Relaxed structures from a DFT study of gaseous TaFCl; name: chlorofluorotantalum

They can include metastable forms and fragments. An ion may have rearranged or come apart. Learned potentials proposed many of the starting structures.

The neutral form of TaFCl (1 Cl, 1 F and 1 Ta atoms, quartet), relaxed in ωB97X-D3(BJ):
3
pbc="F F F"
Ta -0.128 -0.061 -0.073
F -1.205 -1.547 -0.495
Cl 1.333 1.608 0.569

The cation of TaFCl (1 Cl, 1 F and 1 Ta atoms, charge +1, triplet), relaxed in ωB97X-D3(BJ):
3
pbc="F F F"
Ta 0.255 -0.167 -0.583
F -1.168 -1.23 -0.23
Cl 0.913 1.397 0.813

The anion of TaFCl (1 Cl, 1 F and 1 Ta atoms, charge -1, triplet), relaxed in ωB97X-D3(BJ):
3
pbc="F F F"
Ta -0.094 -0.116 -0.038
F -1.257 -1.549 -0.526
Cl 1.351 1.665 0.564
